Relaxed structures from a DFT study of interstitial Al in HfZrO4 (P21)

They can include metastable forms and reference structures, such as a clean host or a free molecule. Learned potentials proposed many of the starting structures, and made any amorphous part.

A periodic cell (AlHf16O64Zr16, charge +3), relaxed in r2SCAN:
97
Lattice="-0.0046 0 10.5321 10.0993 0 5.2652 -0.0023 10.1551 5.266" pbc="T T T"
Zr 1.2 2.58 2.475
Zr 3.885 0.034 2.724
O 2.818 3.269 3.473
O 0.212 1.283 3.807
O 5.216 1.272 3.803
O 0.243 6.332 3.838
O 0.14 3.807 4.074
O 2.834 0.714 4.456
O 2.79 5.93 4.71
Hf 3.821 2.428 5.168
Hf 1.114 5.074 5.471
O 2.231 3.348 6.002
O 7.34 3.276 6.005
O 2.237 8.425 5.999
O 4.922 1.192 6.398
O 9.936 1.278 6.453
O 4.852 6.33 6.459
O 5 3.755 6.903
O 2.226 0.749 7.062
O 7.272 0.658 7.1
O 7.269 5.853 7.183
O 2.114 5.765 7.256
Zr 6.365 2.4 7.693
Zr 1.175 2.526 7.69
Zr 1.202 7.607 7.714
Zr 6.239 7.624 7.717
Zr 3.849 5.02 8.032
Zr 8.946 5.109 8.064
O 2.857 3.129 8.572
O 2.891 8.366 8.578
O 7.951 8.358 8.594
O 7.795 3.408 8.707
O 0.193 1.25 9.088
O 5.172 1.34 9.067
O 5.226 6.349 9.056
O 0.161 6.358 9.126
O 0.16 3.8 9.31
O 0.192 8.887 9.294
O 5.27 8.913 9.251
O 2.801 0.534 9.668
O 7.867 0.831 9.706
O 4.752 4.028 9.84
O 7.959 5.881 9.8
O 2.792 5.836 9.863
Hf 3.687 2.19 10.323
Hf 8.963 7.642 10.318
Hf 3.92 7.708 10.284
Hf 8.908 2.546 10.364
Hf 0.973 5.111 10.637
Hf 6.281 10.11 10.617
Hf 6.28 0.024 10.669
Hf 6.386 5.079 10.677
Hf 1.178 10.133 10.664
Al 3.647 4.866 11.126
O 7.211 3.302 11.244
O 2.349 3.5 11.154
O 7.274 8.329 11.202
O 2.245 8.364 11.219
O 4.8 6.271 11.587
O 4.928 1.289 11.68
O 9.918 1.258 11.664
O 9.887 6.362 11.727
O 9.878 3.804 11.927
O 4.903 8.825 11.858
O 9.941 8.892 11.89
O 2.334 0.975 12.194
O 4.795 3.916 12.261
O 7.263 0.778 12.393
O 2.35 5.66 12.387
O 7.186 5.803 12.437
Zr 6.208 2.566 13.028
Zr 1.248 7.617 12.987
Zr 6.261 7.625 12.986
Zr 3.891 10.102 13.208
Zr 8.888 5.093 13.324
Zr 8.97 10.146 13.3
Zr 3.86 5.081 13.776
O 2.98 8.232 13.825
O 7.884 3.299 13.898
O 7.943 8.331 13.859
O 5.303 6.375 14.468
O 0.246 8.865 14.538
O 5.286 8.941 14.543
O 5.168 3.784 14.852
O 7.914 0.752 15.033
O 7.928 5.82 15.114
Hf 8.923 2.5 15.583
Hf 8.918 7.639 15.62
Hf 3.924 7.701 15.66
Hf 1.12 10.118 15.933
Hf 6.29 5.067 16.059
O 7.288 8.428 16.487
O 9.934 6.376 17.019
O 9.966 3.82 17.191
O 4.894 8.908 17.155
O 9.97 8.879 17.171
Zr 8.923 10.146 18.522

A periodic cell (AlHf16O64Zr16, charge +1), relaxed in r2SCAN:
97
Lattice="-0.0046 0 10.5321 10.0993 0 5.2652 -0.0023 10.1551 5.266" pbc="T T T"
O 2.209 0.826 1.871
Zr 1.216 2.607 2.446
Zr 3.887 0.08 2.759
O 2.913 3.244 3.399
O 0.248 1.293 3.838
O 5.254 1.303 3.846
O 0.225 6.343 3.868
O 0.236 3.827 4.058
O 7.927 0.725 4.544
O 2.897 0.706 4.569
O 2.846 5.858 4.658
Hf 3.893 2.508 5.148
Hf 1.188 0.013 5.421
Hf 1.151 5.069 5.493
O 7.282 3.277 5.942
O 2.192 3.267 5.957
O 2.222 8.387 5.996
O 4.899 1.234 6.451
O 9.944 1.297 6.451
O 4.877 6.378 6.508
O 4.877 3.795 6.647
O 2.174 0.709 7.166
O 7.268 0.657 7.15
O 2.148 5.759 7.248
O 7.212 5.777 7.223
Zr 1.183 2.53 7.703
Zr 6.306 2.503 7.665
Zr 1.214 7.594 7.743
Zr 6.228 7.629 7.746
Zr 8.979 0.025 8.047
Zr 8.918 5.076 8.104
Zr 3.897 4.978 8.187
O 2.942 3.149 8.529
O 8.068 3.184 8.55
O 7.968 8.319 8.597
O 2.891 8.409 8.601
O 5.266 1.207 9.078
O 0.195 1.262 9.112
O 0.068 6.364 9.092
O 5.556 3.662 9.18
O 5.206 6.392 9.177
O 0.15 3.802 9.275
O 0.201 8.889 9.328
O 5.279 8.939 9.287
O 2.865 0.718 9.797
O 7.945 0.724 9.818
O 7.905 5.816 9.822
O 2.605 6.02 9.867
Hf 3.989 2.527 10.212
Hf 8.941 2.539 10.338
Hf 8.948 7.623 10.343
Hf 3.879 7.78 10.318
Hf 6.194 5.036 10.618
Hf 0.857 5.126 10.625
Hf 1.196 0.009 10.693
Hf 6.251 0.013 10.678
Hf 6.267 10.144 10.685
O 2.273 3.471 11.131
Al 3.454 4.973 11.06
O 7.255 3.282 11.22
O 7.252 8.319 11.214
O 2.218 8.396 11.276
O 4.899 1.308 11.693
O 9.923 1.276 11.712
O 4.649 6.294 11.706
O 9.877 6.348 11.731
O 9.901 3.812 11.915
O 4.888 8.862 11.903
O 9.94 8.888 11.925
O 4.786 3.86 11.978
O 7.224 0.721 12.441
O 2.238 5.638 12.397
O 7.098 5.775 12.434
Zr 6.229 2.553 12.98
Zr 1.196 7.641 13.011
Zr 6.251 7.633 12.994
Zr 8.929 0.002 13.298
Zr 8.828 5.079 13.272
Zr 3.862 10.131 13.318
Zr 3.898 5.099 13.662
O 7.926 3.234 13.853
O 2.922 8.268 13.885
O 7.924 8.335 13.864
O 5.287 6.378 14.484
O 5.264 3.819 14.641
O 0.232 8.885 14.575
O 5.255 8.883 14.592
O 7.908 5.799 15.107
Hf 8.916 2.503 15.595
Hf 8.892 7.659 15.611
Hf 3.921 7.672 15.701
Hf 6.242 5.095 16.036
O 7.239 8.362 16.502
O 9.862 6.4 17.036
O 9.906 3.831 17.152
O 4.877 8.924 17.198
O 9.934 8.898 17.187

A periodic cell (AlHf16O64Zr16, charge -1), relaxed in r2SCAN:
97
Lattice="-0.0046 0 10.5321 10.0993 0 5.2652 -0.0023 10.1551 5.266" pbc="T T T"
O 2.263 0.966 1.954
Zr 0.899 2.564 2.541
Zr 3.994 0.064 2.889
O 2.684 3.425 3.268
O 0.176 6.319 3.846
O 0.153 1.237 3.901
O 5.523 1.159 4.02
O 0.104 3.805 4.112
O 2.876 0.705 4.61
O 8.028 0.655 4.598
O 2.841 5.857 4.599
Hf 3.913 2.461 4.97
Hf 1.176 5.049 5.453
O 2.234 3.236 5.924
O 7.231 3.287 5.952
O 2.205 8.419 6.01
O 4.904 1.286 6.426
O 9.886 1.27 6.515
O 4.853 6.42 6.468
O 4.839 3.869 6.665
O 2.177 5.864 7.135
O 2.031 0.546 7.171
O 7.244 0.703 7.186
O 7.189 5.792 7.186
Zr 1.306 2.438 7.676
Zr 6.188 2.561 7.672
Zr 6.248 7.661 7.719
Zr 1.204 7.622 7.751
Zr 3.852 0.063 8.006
Zr 3.88 5.197 8.042
Zr 8.871 5.093 8.065
O 7.934 3.214 8.599
O 7.981 8.287 8.598
O 2.877 8.399 8.627
O 2.566 3.71 8.745
O 5.379 1.215 9.114
O 0.192 6.304 9.101
O 5.257 6.364 9.145
O 0.241 1.272 9.157
O 5.195 3.814 9.252
O 0.18 8.843 9.335
O 5.301 8.863 9.316
O 0.093 3.798 9.377
O 2.852 0.533 9.846
Hf 3.756 2.395 9.76
O 7.87 5.786 9.844
O 2.854 5.97 9.825
O 7.924 0.701 9.859
Hf 8.85 2.533 10.418
Hf 8.956 7.592 10.354
Hf 3.89 7.673 10.357
Hf 1.25 5.023 10.597
Hf 1.148 0 10.727
Hf 6.206 0.019 10.682
Hf 6.184 5.061 10.723
Hf 1.146 10.109 10.693
Hf 6.298 10.118 10.74
O 2.294 3.155 11.232
O 7.17 3.273 11.237
O 2.196 8.349 11.226
O 7.3 8.301 11.254
O 4.786 1.37 11.594
O 9.863 1.256 11.741
O 9.901 6.333 11.72
O 4.845 6.38 11.748
O 9.931 3.789 11.943
O 4.91 8.902 11.897
O 9.935 8.888 11.949
O 4.758 3.862 12.064
O 2.147 5.774 12.395
O 7.18 0.669 12.462
Al 3.51 2.499 12.464
O 7.173 5.748 12.462
Zr 1.187 7.601 12.964
Zr 6.231 7.628 12.998
Zr 6.165 2.505 13.061
Zr 8.939 0.009 13.332
Zr 8.91 5.033 13.334
Zr 3.845 5.277 13.382
Zr 8.88 10.115 13.358
O 2.917 8.201 13.838
O 7.902 3.216 13.89
O 7.94 8.297 13.876
O 5.259 6.399 14.444
O 5.19 3.853 14.607
O 0.225 8.879 14.605
O 5.24 8.904 14.575
O 7.884 5.796 15.094
Hf 8.894 2.527 15.608
Hf 8.922 7.564 15.637
Hf 3.862 7.704 15.636
Hf 6.185 5.096 15.964
O 7.244 8.331 16.48
O 9.923 6.31 16.958
O 9.884 3.821 17.184
O 9.892 8.855 17.188
O 4.883 8.951 17.187

A periodic cell (AlHf16O64Zr16, atomic moments summing to 0.8 μB), relaxed in r2SCAN:
97
Lattice="-0.0046 0 10.5321 10.0993 0 5.2652 -0.0023 10.1551 5.266" pbc="T T T"
O 2.205 0.825 1.877
Zr 1.203 2.6 2.447
Zr 3.885 0.07 2.757
O 2.915 3.194 3.405
O 0.248 1.285 3.839
O 5.256 1.266 3.846
O 0.172 6.349 3.857
O 0.246 3.829 4.052
O 7.931 0.723 4.547
O 2.902 0.689 4.578
O 2.763 5.951 4.641
Hf 3.908 2.51 5.142
Hf 1.191 0.005 5.427
Hf 1.159 5.087 5.481
O 7.298 3.276 5.948
O 2.207 3.286 5.961
O 2.223 8.408 6.007
O 4.908 1.241 6.457
O 9.947 1.299 6.451
O 4.855 6.375 6.503
O 4.878 3.798 6.641
O 2.181 0.726 7.162
O 7.269 0.658 7.15
O 7.191 5.766 7.209
O 2.138 5.763 7.263
Zr 1.189 2.542 7.7
Zr 6.311 2.51 7.659
Zr 1.21 7.597 7.741
Zr 6.218 7.619 7.735
Zr 8.97 0.016 8.051
Zr 8.9 5.08 8.092
Zr 3.889 4.984 8.201
O 2.944 3.155 8.546
O 8.075 3.177 8.55
O 7.956 8.321 8.592
O 2.89 8.399 8.602
O 5.274 1.218 9.091
O 0.202 1.262 9.108
O 0.073 6.365 9.097
O 5.561 3.67 9.17
O 5.207 6.388 9.163
O 0.178 3.806 9.283
O 0.196 8.886 9.328
O 5.28 8.924 9.286
O 2.865 0.743 9.807
O 7.946 0.719 9.821
O 7.89 5.818 9.813
O 2.628 6.01 9.889
Hf 4.003 2.555 10.229
Hf 8.952 2.541 10.341
Hf 8.936 7.622 10.338
Hf 3.883 7.779 10.323
Hf 6.187 5.035 10.621
Hf 0.868 5.141 10.643
Hf 1.198 0.012 10.689
Hf 6.246 0.007 10.681
Hf 6.264 10.142 10.68
Al 3.46 5 11.147
O 7.284 3.285 11.215
O 2.293 3.497 11.169
O 7.244 8.324 11.212
O 2.214 8.396 11.269
O 4.897 1.293 11.7
O 9.928 1.276 11.713
O 4.693 6.322 11.684
O 9.879 6.356 11.727
O 4.849 3.818 11.945
O 9.911 3.814 11.913
O 4.878 8.877 11.905
O 9.934 8.892 11.928
O 7.232 0.706 12.438
O 2.164 5.714 12.4
O 7.115 5.774 12.43
Zr 6.238 2.547 12.984
Zr 1.212 7.612 13.012
Zr 6.222 7.615 12.99
Zr 8.832 5.075 13.276
Zr 3.864 10.153 13.329
Zr 3.889 5.017 13.664
O 7.968 3.219 13.839
O 2.904 8.332 13.887
O 7.914 8.329 13.855
O 5.289 6.375 14.481
O 5.359 3.733 14.625
O 0.219 8.886 14.59
O 5.25 8.887 14.587
O 7.9 5.791 15.098
Hf 8.922 2.509 15.588
Hf 8.879 7.652 15.602
Hf 3.899 7.657 15.678
Hf 6.202 5.089 16.007
O 7.233 8.357 16.495
O 9.818 6.398 17.026
O 9.91 3.831 17.152
O 4.874 8.916 17.194
O 9.937 8.891 17.192
Zr 8.935 10.15 18.565

A periodic cell (AlHf16O64Zr16, charge +2, atomic moments summing to 0.6 μB), relaxed in r2SCAN:
97
Lattice="-0.0046 0 10.5321 10.0993 0 5.2652 -0.0023 10.1551 5.266" pbc="T T T"
O 2.22 0.837 1.857
Zr 1.21 2.594 2.456
Zr 3.886 0.061 2.759
O 2.908 3.248 3.402
O 0.236 1.298 3.836
O 5.248 1.294 3.839
O 0.232 6.346 3.868
O 0.223 3.826 4.057
O 7.929 0.718 4.545
O 2.889 0.702 4.557
O 2.842 5.866 4.676
Hf 3.885 2.489 5.145
Hf 1.185 0.004 5.419
Hf 1.135 5.072 5.487
O 2.201 3.282 5.962
O 7.278 3.274 5.958
O 2.223 8.404 5.994
O 4.895 1.232 6.452
O 9.94 1.3 6.454
O 4.866 6.361 6.507
O 4.882 3.793 6.658
O 2.18 0.71 7.158
O 7.256 0.678 7.156
O 2.14 5.775 7.239
O 7.214 5.776 7.226
Zr 1.186 2.529 7.701
Zr 6.289 2.519 7.698
Zr 1.197 7.621 7.728
Zr 6.237 7.625 7.749
Zr 8.965 0.031 8.044
Zr 3.88 5.013 8.087
Zr 8.935 5.084 8.088
O 2.928 3.184 8.539
O 8.019 3.225 8.58
O 7.97 8.321 8.597
O 2.892 8.381 8.599
O 5.256 1.217 9.076
O 0.196 1.266 9.111
O 0.103 6.367 9.098
O 5.438 3.709 9.24
O 5.192 6.359 9.16
O 0.139 3.801 9.277
O 0.201 8.896 9.314
O 5.282 8.923 9.288
O 2.862 0.712 9.783
O 7.938 0.737 9.812
O 7.927 5.828 9.826
O 2.676 5.926 9.866
Hf 3.947 2.465 10.225
Hf 8.942 2.538 10.343
Hf 8.957 7.643 10.339
Hf 3.89 7.759 10.312
Hf 0.869 5.116 10.613
Hf 6.27 5.057 10.628
Hf 1.182 0.016 10.687
Hf 6.261 0.004 10.68
Hf 6.266 10.145 10.685
O 2.285 3.478 11.122
Al 3.441 4.965 11.15
O 7.246 3.296 11.22
O 7.255 8.321 11.22
O 2.219 8.373 11.259
O 4.899 1.296 11.69
O 9.926 1.276 11.707
O 4.673 6.275 11.68
O 9.873 6.357 11.735
O 9.9 3.813 11.915
O 4.752 3.87 11.935
O 4.889 8.852 11.898
O 9.934 8.902 11.909
O 7.228 0.735 12.437
O 2.25 5.642 12.417
O 7.107 5.771 12.444
Zr 6.222 2.55 12.976
Zr 1.204 7.641 13.007
Zr 6.257 7.637 12.999
Zr 8.931 0.006 13.293
Zr 8.844 5.079 13.282
Zr 3.869 10.119 13.295
Zr 3.899 5.1 13.716
O 7.912 3.236 13.855
O 2.932 8.261 13.88
O 7.929 8.335 13.867
O 5.301 6.38 14.493
O 5.263 3.811 14.645
O 0.239 8.89 14.565
O 5.26 8.889 14.587
O 7.929 5.798 15.113
Hf 8.903 2.498 15.594
Hf 8.906 7.663 15.614
Hf 3.919 7.684 15.698
Hf 6.266 5.088 16.033
O 7.246 8.36 16.504
O 9.876 6.394 17.033
O 9.917 3.829 17.157
O 4.883 8.913 17.196
O 9.938 8.896 17.182

A periodic cell (AlHf16O64Zr16, charge +3), relaxed in r2SCAN:
97
Lattice="-0.0046 0 10.5321 10.0993 0 5.2652 -0.0023 10.1551 5.266" pbc="T T T"
O 2.166 0.624 1.809
Zr 1.295 2.324 2.631
O 2.844 3.357 3.428
O 0.046 1.18 3.826
O 5.177 1.23 3.816
O 0.173 6.318 3.855
O 2.676 0.857 4.378
O 7.818 0.789 4.516
O 2.877 5.795 4.658
Hf 3.864 2.519 5.073
Hf 1.185 5.009 5.475
O 2.179 8.385 5.931
O 2.243 3.186 6.004
O 7.315 3.321 6.027
O 4.811 1.233 6.426
O 9.906 1.261 6.431
O 4.869 6.339 6.469
O 4.896 3.777 6.67
O 2.202 0.527 7.024
O 7.153 0.698 7.135
O 7.174 5.77 7.224
O 0.32 4.04 7.274
O 2.215 5.822 7.27
Zr 6.218 2.485 7.713
Zr 6.241 7.614 7.734
Zr 1.116 7.719 7.655
Zr 1.368 2.196 7.759
Zr 4.059 5.096 8.005
Zr 3.854 10.094 8.039
Zr 8.846 5.041 8.193
O 2.698 3.514 8.626
Al 1.363 4.902 8.584
O 2.83 8.313 8.613
O 7.895 8.378 8.608
O 7.823 3.227 8.675
O 0.162 6.294 8.944
O 0.074 1.278 9.096
O 5.158 1.258 9.123
O 5.17 6.349 9.161
O 5.186 3.799 9.337
O 0.147 8.831 9.261
O 5.17 8.857 9.319
O 2.637 0.999 9.571
O 7.785 0.669 9.745
O 10.095 3.765 9.702
O 0.221 3.923 9.716
O 2.6 5.694 9.834
O 7.814 5.88 9.837
Hf 8.751 2.374 10.341
Hf 8.907 7.604 10.347
Hf 3.855 2.551 10.376
Hf 3.776 7.581 10.368
Hf 1.119 0.021 10.632
Hf 1.099 10.104 10.611
Hf 6.182 10.122 10.644
Hf 6.177 5.088 10.716
Hf 1.194 4.959 11.243
O 2.102 8.303 11.191
O 7.228 8.38 11.228
O 2.285 3.224 11.426
O 7.38 3.425 11.361
O 4.799 1.255 11.693
O 9.938 1.339 11.71
O 4.784 6.319 11.718
O 9.899 6.336 11.662
O 9.863 8.902 11.847
O 4.795 8.848 11.883
O 4.911 3.786 11.963
O 7.211 0.775 12.345
O 7.123 5.846 12.428
O 2.249 5.929 12.616
Zr 6.223 2.523 13.025
Zr 6.183 7.639 12.964
Zr 1.111 7.688 13.024
Zr 8.841 0.015 13.299
Zr 8.721 5.06 13.302
Zr 3.897 10.094 13.302
Zr 8.823 10.095 13.251
Zr 3.928 5.08 13.396
O 7.959 3.242 13.905
O 7.904 8.277 13.857
O 2.836 8.379 13.913
O 5.245 6.347 14.412
O 0.15 8.903 14.549
O 5.277 3.781 14.619
O 5.201 8.875 14.562
O 7.898 5.804 15.089
Hf 3.833 7.584 15.623
Hf 8.9 7.577 15.612
Hf 8.909 2.525 15.66
Hf 6.246 5.072 15.983
Hf 6.149 10.105 15.95
O 7.232 8.33 16.486
O 9.851 6.328 17.054
O 9.842 8.919 17.142
O 4.852 8.856 17.182
O 10.051 3.743 17.611

A periodic cell (AlHf16O64Zr16, charge +2, atomic moments summing to 0.7 μB), relaxed in r2SCAN:
97
Lattice="-0.0046 0 10.5321 10.0993 0 5.2652 -0.0023 10.1551 5.266" pbc="T T T"
O 2.214 0.662 1.96
Zr 1.284 2.48 2.552
Zr 3.943 0.039 2.849
O 2.952 3.225 3.402
O 0.037 6.285 3.441
O 5.321 1.239 3.951
O 0.256 1.283 3.968
O 0.213 3.808 4.096
O 2.788 5.865 4.514
O 2.883 0.746 4.591
O 8.047 0.608 4.664
Hf 3.907 2.491 5.177
Hf 1.184 5.069 5.422
O 2.269 3.319 6.029
O 2.216 8.331 5.997
O 7.41 3.372 6.114
O 4.928 1.245 6.511
O 4.813 6.322 6.455
O 9.97 1.204 6.567
O 4.922 3.772 6.732
O 7.24 5.873 7.115
O 7.272 0.7 7.206
O 2.209 0.776 7.209
O 2.148 5.763 7.174
Zr 6.172 7.618 7.67
Zr 6.254 2.486 7.767
Zr 1.224 2.585 7.782
Zr 1.381 7.575 7.785
Zr 8.816 4.871 7.897
Zr 3.86 0.009 8.083
Zr 3.883 5.056 8.057
Zr 8.989 0.102 8.161
O 2.987 8.387 8.641
O 7.969 3.146 8.693
O 2.885 3.315 8.733
O 5.187 6.327 9.117
O 5.255 1.25 9.166
O 0.3 1.28 9.22
O 5.313 3.798 9.364
O 0.157 3.865 9.361
O 0.203 8.873 9.432
O 5.328 8.857 9.351
O 7.817 5.752 9.642
O 2.707 5.976 9.709
Hf 8.89 7.496 9.824
O 2.891 0.688 9.871
O 7.937 0.766 9.883
Hf 3.959 2.494 10.399
Hf 8.997 2.572 10.435
Hf 3.924 7.636 10.352
Hf 1.339 4.901 10.719
Hf 6.245 5.086 10.715
Hf 1.191 10.145 10.746
Hf 6.327 10.129 10.708
O 7.51 8.265 11.231
O 2.287 8.417 11.242
O 2.29 3.186 11.312
O 9.932 6.514 11.328
O 7.453 3.51 11.425
O -0.002 6.297 11.365
O 4.91 6.347 11.745
O 4.904 1.273 11.788
O 9.946 1.301 11.802
O 4.878 3.811 11.906
O 4.93 8.895 11.906
O 9.999 3.842 11.962
O 9.96 8.841 12.161
O 7.256 0.725 12.432
O 2.271 5.75 12.398
O 7.417 6.11 12.386
Al 8.757 7.433 12.489
Zr 1.253 7.578 12.885
Zr 6.229 2.545 13.055
Zr 6.051 7.646 13.057
Zr 8.974 0.09 13.33
Zr 8.588 4.662 13.329
Zr 3.891 5.024 13.36
O 9.766 6.571 13.785
O 2.926 8.308 13.848
O 7.893 8.364 13.797
O 8.027 2.837 14.002
O 5.215 6.319 14.401
O 0.249 8.851 14.566
O 5.237 8.884 14.601
O 5.245 3.763 14.68
O 7.847 5.718 15.075
Hf 8.916 7.541 15.585
Hf 3.854 7.618 15.619
Hf 9.02 2.454 15.736
Hf 6.218 5.055 15.987
Hf 1.206 10.099 16.007
Hf 6.273 10.136 15.998
O 7.217 8.317 16.402
O 10.049 3.718 17.243
O 4.855 8.89 17.192
O 9.934 8.866 17.234
O 7.853 8.453 18.963

A periodic cell (AlHf16O64Zr16, charge +1), relaxed in r2SCAN:
97
Lattice="-0.0046 0 10.5321 10.0993 0 5.2652 -0.0023 10.1551 5.266" pbc="T T T"
O 2.243 0.947 1.968
Zr 0.85 2.582 2.531
Zr 3.99 0.007 2.924
O 2.643 3.433 3.296
O 0.129 1.253 3.9
O 0.18 6.348 3.864
O 5.512 1.145 4.034
O 0.081 3.832 4.097
O 2.868 0.69 4.608
O 8.009 0.665 4.609
O 2.835 5.89 4.572
Hf 3.887 2.454 4.99
Hf 1.18 5.059 5.425
O 2.187 3.258 5.899
O 7.235 3.263 5.918
O 2.243 8.478 6.009
O 4.84 1.259 6.47
O 9.886 1.287 6.493
O 4.851 6.379 6.46
O 4.868 3.827 6.62
O 2.128 0.699 7.178
O 7.219 0.7 7.198
O 2.16 5.816 7.154
O 7.177 5.773 7.178
Zr 1.141 2.535 7.669
Zr 6.244 2.56 7.651
Zr 1.195 7.632 7.741
Zr 6.25 7.631 7.744
Zr 3.892 5.136 7.988
Zr 8.87 5.129 8.074
O 2.866 3.294 8.497
O 7.958 3.212 8.571
O 2.88 8.316 8.645
O 7.982 8.291 8.608
O 5.234 1.266 9.045
O 0.2 1.285 9.124
O 0.203 6.34 9.148
O 5.23 6.341 9.126
O 5.287 3.834 9.238
O 0.22 3.804 9.315
O 0.192 8.878 9.341
O 5.274 8.828 9.367
O 2.843 0.736 9.739
O 7.872 0.727 9.837
O 2.863 5.774 9.81
O 7.872 5.813 9.837
Hf 3.899 2.535 10.008
Hf 8.828 2.535 10.401
Hf 3.864 7.586 10.357
Hf 8.975 7.63 10.37
Hf 1.195 0.057 10.712
Hf 1.171 5.094 10.677
Hf 6.218 5.075 10.701
Hf 1.161 10.139 10.715
Hf 6.281 10.107 10.754
O 7.142 3.262 11.23
O 2.278 3.143 11.255
O 7.303 8.304 11.267
O 2.212 8.365 11.252
O 4.767 1.307 11.627
O 9.867 1.272 11.733
O 9.905 6.35 11.736
O 4.853 6.328 11.751
O 4.67 3.757 11.947
O 9.88 3.808 11.924
O 4.901 8.848 11.934
O 9.952 8.91 11.942
O 2.153 5.815 12.404
O 7.173 0.685 12.465
O 7.183 5.741 12.463
Al 3.453 2.433 12.582
Zr 1.177 7.634 13.004
Zr 6.258 7.606 13.006
Zr 6.166 2.492 13.061
Zr 8.911 0.003 13.343
Zr 8.913 5.083 13.343
Zr 3.857 10.119 13.252
Zr 8.887 10.118 13.346
Zr 3.845 5.251 13.373
O 7.928 3.242 13.878
O 2.922 8.277 13.861
O 7.953 8.303 13.886
O 5.253 6.391 14.434
O 5.174 3.849 14.556
O 0.24 8.91 14.614
O 5.244 8.913 14.597
O 7.904 5.809 15.1
Hf 8.909 2.53 15.576
Hf 8.928 7.609 15.646
Hf 3.881 7.686 15.659
Hf 6.198 5.079 15.944
Hf 6.211 10.15 15.967
O 7.253 8.356 16.497
O 9.901 6.357 17.006
O 9.864 3.857 17.144
O 4.897 8.911 17.22
O 9.921 8.889 17.206

A periodic cell (AlHf16O64Zr16, atomic moments summing to 0.7 μB), relaxed in r2SCAN:
97
Lattice="-0.0046 0 10.5321 10.0993 0 5.2652 -0.0023 10.1551 5.266" pbc="T T T"
O 2.26 0.973 1.942
Zr 0.88 2.572 2.534
Zr 3.991 0.045 2.902
O 2.667 3.431 3.267
O 0.153 1.25 3.899
O 0.173 6.335 3.857
O 5.513 1.149 4.026
O 0.087 3.822 4.098
O 2.869 0.702 4.593
O 8.015 0.667 4.603
O 2.833 5.882 4.582
Hf 3.883 2.461 4.988
Hf 1.176 5.063 5.426
O 2.18 3.265 5.886
O 7.234 3.273 5.939
O 2.228 8.458 6.015
O 4.877 1.273 6.448
O 9.889 1.282 6.501
O 4.847 6.392 6.467
O 4.847 3.837 6.639
O 2.158 5.837 7.146
O 2.118 0.731 7.161
O 7.244 0.695 7.187
O 7.176 5.776 7.188
Zr 1.129 2.538 7.664
Zr 6.21 2.546 7.661
Zr 6.241 7.637 7.737
Zr 1.201 7.63 7.752
Zr 3.878 0.011 8.003
Zr 3.875 5.145 8.011
Zr 8.863 5.107 8.075
O 2.732 3.44 8.535
O 7.943 3.206 8.584
O 7.976 8.287 8.608
O 2.879 8.353 8.64
O 5.393 1.183 9.114
O 0.209 1.281 9.131
O 0.193 6.331 9.136
O 5.234 6.339 9.137
O 5.241 3.804 9.243
O 0.167 3.806 9.332
O 5.284 8.839 9.343
O 0.198 8.87 9.349
O 2.83 0.629 9.771
O 7.865 5.793 9.844
O 2.845 5.855 9.812
O 7.926 0.693 9.86
Hf 3.849 2.393 9.854
Hf 8.826 2.531 10.395
Hf 3.874 7.624 10.356
Hf 8.959 7.606 10.366
Hf 1.16 0.025 10.719
Hf 1.196 5.069 10.663
Hf 6.187 5.054 10.71
Hf 1.167 10.146 10.723
Hf 6.289 10.111 10.748
O 2.306 3.176 11.215
O 7.152 3.257 11.232
O 7.305 8.302 11.264
O 2.224 8.389 11.26
O 4.785 1.336 11.612
O 9.855 1.268 11.737
O 9.897 6.344 11.735
O 4.846 6.355 11.749
O 9.872 3.808 11.926
O 4.916 8.871 11.914
O 9.948 8.901 11.949
O 4.737 3.823 12.027
O 2.151 5.809 12.404
O 7.178 0.678 12.469
Al 3.488 2.482 12.497
O 7.17 5.744 12.462
Zr 1.187 7.622 12.999
Zr 6.247 7.616 13.005
Zr 6.162 2.5 13.068
Zr 8.896 5.081 13.349
Zr 3.853 5.262 13.376
Zr 8.891 10.116 13.357
O 7.914 3.241 13.89
O 2.916 8.254 13.858
O 7.956 8.292 13.882
O 5.258 6.384 14.44
O 5.174 3.846 14.594
O 0.226 8.893 14.617
O 5.25 8.882 14.593
O 7.895 5.805 15.105
Hf 8.899 2.531 15.593
Hf 8.933 7.598 15.648
Hf 3.872 7.692 15.652
Hf 6.189 5.082 15.96
Hf 6.221 10.149 15.963
O 7.258 8.335 16.502
O 9.909 6.339 16.991
O 9.875 3.84 17.16
O 4.892 8.927 17.205
O 9.924 8.881 17.208
Zr 8.911 10.153 18.604
